Relaxed surfaces of Cu9Au5 (R-3m)

Miller indices refer to the conventional cell with roughly a = 4.8 Å, c = 29.8 Å. A slab's termination, or an adsorbate's site, needn't be the most stable one. Unless it was free, the lattice is the bulk crystal's, which may come from another functional.

A (0001) slab (20 Au and 36 Cu atoms), relaxed in r2SCAN with the first 34 atoms held:
56
Lattice="4.794 0 0 0 8.3035 0 0 0 33.8228" pbc="T T F"
Au 0 2.768 11.623
Au 2.397 6.92 11.623
Cu 2.397 1.384 12.011
Cu 0 5.536 12.011
Au 0 0 12.399
Au 2.397 4.152 12.399
Cu 1.187 2.082 14.05
Cu 3.607 2.082 14.05
Cu 0 4.139 14.05
Cu 1.21 6.234 14.05
Cu 3.584 6.234 14.05
Cu 2.397 8.291 14.05
Au 0 0 15.266
Au 2.397 4.152 15.266
Cu 2.397 1.384 16.08
Cu 0 5.536 16.08
Au 0 2.768 16.911
Au 2.397 6.92 16.911
Cu 0 0 17.743
Cu 2.397 4.152 17.743
Au 2.397 1.384 18.557
Au 0 5.536 18.557
Cu 0 1.397 19.773
Cu 1.187 3.453 19.773
Cu 3.607 3.453 19.773
Cu 2.397 5.549 19.773
Cu 1.21 7.605 19.773
Cu 3.584 7.605 19.773
Au 2.397 1.384 21.424
Au 0 5.536 21.424
Cu 0 0 21.812
Cu 2.397 4.152 21.812
Au 0 2.768 22.2
Au 2.397 6.92 22.2
Au 0 0.024 7.793
Cu 2.397 1.248 7.972
Cu 0 5.636 7.998
Au 0 2.811 8.642
Au 2.397 6.831 8.585
Cu 2.397 2.776 9.916
Cu 1.21 4.821 9.948
Cu 3.584 4.821 9.948
Cu 1.196 0.694 10.036
Cu 3.598 0.694 10.036
Cu 0 6.918 10.044
Cu 1.201 0.69 23.787
Cu 3.593 0.69 23.787
Cu 2.397 2.769 23.778
Cu 1.187 4.866 23.875
Cu 3.607 4.866 23.875
Cu 0 6.911 23.907
Au 0 2.856 25.238
Au 2.397 6.876 25.181
Cu 2.397 4.051 25.825
Cu 0 0.136 25.851
Au 2.397 1.36 26.03

A (0001) slab (10 Au and 18 Cu atoms), relaxed in r2SCAN with the first 15 atoms held:
28
Lattice="4.794 0 0 -2.397 4.1518 0 0 0 32.9916" pbc="T T F"
Au 0 2.768 11.623
Cu 2.397 1.384 12.011
Au 0 0 12.399
Cu -1.187 2.082 14.05
Cu 1.187 2.082 14.05
Cu 0 4.139 14.05
Au 0 0 15.266
Cu 2.397 1.384 16.08
Au 0 2.768 16.911
Cu 0 0 17.743
Au 2.397 1.384 18.557
Cu 0 1.397 19.773
Cu -1.187 3.453 19.773
Cu 1.187 3.453 19.773
Au 2.397 1.384 21.424
Au 0 0 7.761
Cu 2.397 1.384 7.938
Au 0 2.768 8.539
Cu 1.197 0.691 10.01
Cu 3.597 0.691 10.01
Cu 2.397 2.77 10.01
Cu 0 0 21.805
Au 0 2.768 22.211
Cu 1.213 0.7 23.849
Cu 3.581 0.7 23.849
Cu 2.397 2.751 23.849
Au 0 2.768 25.127
Cu 0 0 25.791

A (10-11) slab (30 Au and 54 Cu atoms), relaxed in r2SCAN with the first 30 atoms held:
84
Lattice="9.5881 0 0 -2.397 9.8986 0 0 0 26.553" pbc="T T F"
Au 0 5.24 11.221
Au 4.794 5.24 11.221
Au 0 0.003 11.96
Au 4.794 0.003 11.96
Cu 0 8.265 12.178
Cu 4.794 8.265 12.178
Cu 1.187 2.502 12.3
Cu 3.607 2.502 12.3
Cu 5.981 2.502 12.3
Cu 8.401 2.502 12.3
Au 2.397 7.063 12.361
Au 7.191 7.063 12.361
Cu 2.397 4.61 12.708
Cu 7.191 4.61 12.708
Cu 2.397 0.58 13.276
Cu 7.191 0.58 13.276
Cu 0 6.45 13.845
Cu 4.794 6.45 13.845
Au 0 3.997 14.192
Au 4.794 3.997 14.192
Cu -1.21 8.558 14.253
Cu 1.21 8.558 14.253
Cu 3.584 8.558 14.253
Cu 6.004 8.558 14.253
Cu 2.397 2.795 14.375
Cu 7.191 2.795 14.375
Au 0 1.158 14.593
Au 4.794 1.158 14.593
Au 2.397 5.82 15.332
Au 7.191 5.82 15.332
Au 2.243 4.712 7.79
Au -0.168 9.525 7.915
Cu 2.461 7.423 7.969
Cu 7.18 7.797 7.976
Au 4.839 9.401 7.968
Cu 5.937 1.947 8.09
Cu 3.486 2.037 8.083
Cu 1.123 2.176 8.074
Cu 8.295 1.97 8.167
Au -0.002 6.649 8.337
Au 4.853 6.528 8.474
Cu 2.321 9.836 8.502
Cu -0.244 4.171 8.748
Cu 4.719 4.023 8.832
Cu -0.015 0.138 9.048
Cu 7.291 5.963 9.713
Au 7.066 3.482 10.022
Cu 2.439 6.016 10.018
Cu 1.22 8.225 10.043
Cu -1.195 8.131 10.107
Cu 6.017 8.109 10.134
Cu 3.577 8.263 10.054
Cu 4.77 1.952 10.186
Cu -0.031 2.282 10.228
Au 2.414 3.45 10.213
Au 2.373 0.655 10.551
Au 7.219 0.688 10.57
Au 2.421 0.506 16.002
Au 7.163 0.472 15.983
Au -0.017 7.609 16.34
Cu 2.428 8.778 16.325
Cu 3.592 2.928 16.446
Cu 5.968 2.951 16.419
Cu 7.215 9.108 16.367
Cu 1.177 2.834 16.51
Cu 8.408 2.796 16.499
Cu -0.042 5.044 16.535
Au 4.919 7.578 16.531
Cu 4.694 5.097 16.84
Cu 4.809 1.022 17.505
Cu 7.266 7.037 17.72
Cu 2.641 6.889 17.805
Cu 0.076 1.224 18.051
Au 7.132 4.531 18.079
Au 2.4 4.411 18.216
Cu 3.691 9.09 18.385
Cu 1.274 8.884 18.479
Cu -1.089 9.022 18.47
Cu 6.048 9.113 18.463
Au 2.565 1.534 18.638
Au 7.146 1.658 18.585
Cu 4.805 3.262 18.577
Cu -0.064 3.636 18.584
Au 0.154 6.347 18.763

A (01-12) slab (15 Au and 27 Cu atoms), relaxed in r2SCAN with the first 14 atoms held:
42
Lattice="4.794 0 0 0 10.1847 0 0 0 25.2186" pbc="T T F"
Cu 2.397 2.788 11.106
Au 0 9.054 11.437
Au 2.397 5.172 11.779
Cu 2.397 0.454 11.898
Cu 0 6.346 12.097
Au 0 1.628 12.216
Au 2.397 7.931 12.558
Cu 0 4.012 12.889
Cu 1.21 10.08 13.877
Cu 3.584 10.08 13.877
Au 2.397 2.836 13.995
Cu 0 7.928 13.995
Cu 1.21 5.776 14.113
Cu 3.584 5.776 14.113
Cu 0 1.036 7.622
Au 2.397 9.97 7.659
Cu 0 3.422 7.947
Au 2.397 2.51 7.975
Au 0 5.957 7.951
Cu 2.397 7.35 7.978
Au 0 8.734 8.505
Cu 2.397 4.905 8.875
Cu 1.176 1.021 9.807
Cu 3.618 1.021 9.807
Cu 1.206 6.844 10.077
Cu 3.588 6.844 10.077
Cu 2.397 8.985 10.058
Au 0 4.202 10.351
Cu 0 1.817 14.807
Au 2.397 7.829 15.405
Au 0 4.182 15.731
Cu 0 9.676 15.961
Cu 2.397 5.304 16.254
Au 2.397 0.316 16.429
Cu 2.397 2.81 16.537
Au 0 1.819 17.408
Au 0 6.337 17.693
Cu 1.211 8.542 17.722
Cu 3.583 8.542 17.722
Cu 1.208 4.112 18.167
Cu 3.586 4.112 18.167
Cu 2.397 6.405 18.398

A (01-15) slab (40 Au and 72 Cu atoms), relaxed in r2SCAN with the first 42 atoms held:
112
Lattice="9.5881 0 0 2.397 11.9978 0 0 0 27.7868" pbc="T T F"
Cu 1.187 0.352 11.592
Cu 3.607 0.352 11.592
Cu 5.981 0.352 11.592
Cu 8.401 0.352 11.592
Au 2.397 6.675 11.814
Au 7.191 6.675 11.814
Cu 2.397 2.42 12.198
Cu 7.191 2.42 12.198
Au 4.794 10.162 12.581
Au 9.588 10.162 12.581
Cu 1.187 4.488 12.803
Cu 3.607 4.488 12.803
Cu 5.981 4.488 12.803
Cu 8.401 4.488 12.803
Cu 2.397 8.699 13.242
Cu 7.191 8.699 13.242
Cu 2.397 11.163 13.272
Cu 7.191 11.163 13.272
Au 4.794 1.939 13.552
Au 9.588 1.939 13.552
Au 4.794 7.222 13.893
Au 9.588 7.222 13.893
Au 2.397 0.507 14.235
Au 7.191 0.507 14.235
Cu 2.397 3.28 14.515
Cu 7.191 3.28 14.515
Cu 2.397 5.744 14.545
Cu 7.191 5.744 14.545
Cu 3.607 9.955 14.984
Cu 5.981 9.955 14.984
Cu 8.401 9.955 14.984
Cu 10.775 9.955 14.984
Au 4.794 4.281 15.205
Au 9.588 4.281 15.205
Cu 4.794 0.025 15.589
Cu 9.588 0.025 15.589
Au 2.397 7.768 15.973
Au 7.191 7.768 15.973
Cu 1.21 2.094 16.195
Cu 3.584 2.094 16.195
Cu 6.004 2.094 16.195
Cu 8.378 2.094 16.195
Cu 7.287 7.729 7.419
Cu 2.568 7.989 7.447
Au 7.156 5.098 7.629
Au 9.685 8.96 7.566
Au 2.234 5.45 7.845
Cu 9.391 6.336 7.971
Au 9.552 11.744 8.078
Cu 5.859 2.762 8.179
Cu 8.286 2.834 8.186
Cu 3.429 2.958 8.165
Au 4.949 8.947 8.283
Cu 7.393 10.06 8.307
Cu 2.34 10.21 8.377
Cu 1.006 3.261 8.459
Cu 4.734 4.893 8.674
Au 4.588 0.553 9.002
Au 9.63 0.694 9.068
Cu 6.11 6.825 9.321
Cu 3.627 7.025 9.408
Cu 10.873 7.647 9.483
Cu 8.284 7.899 9.596
Cu 4.693 11.095 9.689
Cu 2.336 1.61 9.812
Cu 7.147 1.57 9.857
Cu 9.657 10.032 10
Au 7.14 4.302 10.285
Au 2.471 4.311 10.357
Cu 9.559 5.621 10.584
Au 4.801 2.773 10.811
Au 9.557 2.906 10.87
Au 2.575 9.749 10.877
Au 7.067 9.954 10.862
Cu 4.803 5.644 11.039
Cu 4.963 8.091 11.176
Cu 9.658 7.901 11.514
Cu 4.724 6.542 16.273
Cu 9.419 6.353 16.611
Cu 9.579 8.799 16.747
Au 7.315 4.49 16.925
Au 2.219 4.694 16.91
Au 4.825 11.537 16.917
Au 9.582 11.671 16.975
Cu 4.823 8.822 17.202
Au 2.323 10.132 17.43
Au 7.242 10.141 17.502
Cu 4.725 4.411 17.787
Cu 4.838 0.876 17.93
Cu 9.649 0.835 17.974
Cu 9.689 3.348 18.098
Cu 6.098 6.544 18.191
Cu 3.509 6.796 18.304
Cu 10.755 7.418 18.379
Cu 8.272 7.618 18.466
Au 2.355 1.751 18.718
Au 7.397 1.892 18.785
Cu 9.649 9.551 19.113
Cu 3.788 11.182 19.328
Cu 2.454 4.233 19.41
Cu 6.989 4.383 19.479
Au 9.434 5.497 19.504
Cu 10.953 11.485 19.622
Cu 6.096 11.61 19.601
Cu 8.523 11.681 19.607
Au 4.83 2.699 19.709
Cu 4.991 8.107 19.816
Au 2.56 8.993 19.942
Au 4.697 5.483 20.221
Au 7.226 9.345 20.158
Cu 2.226 6.454 20.34
Cu 7.095 6.714 20.367
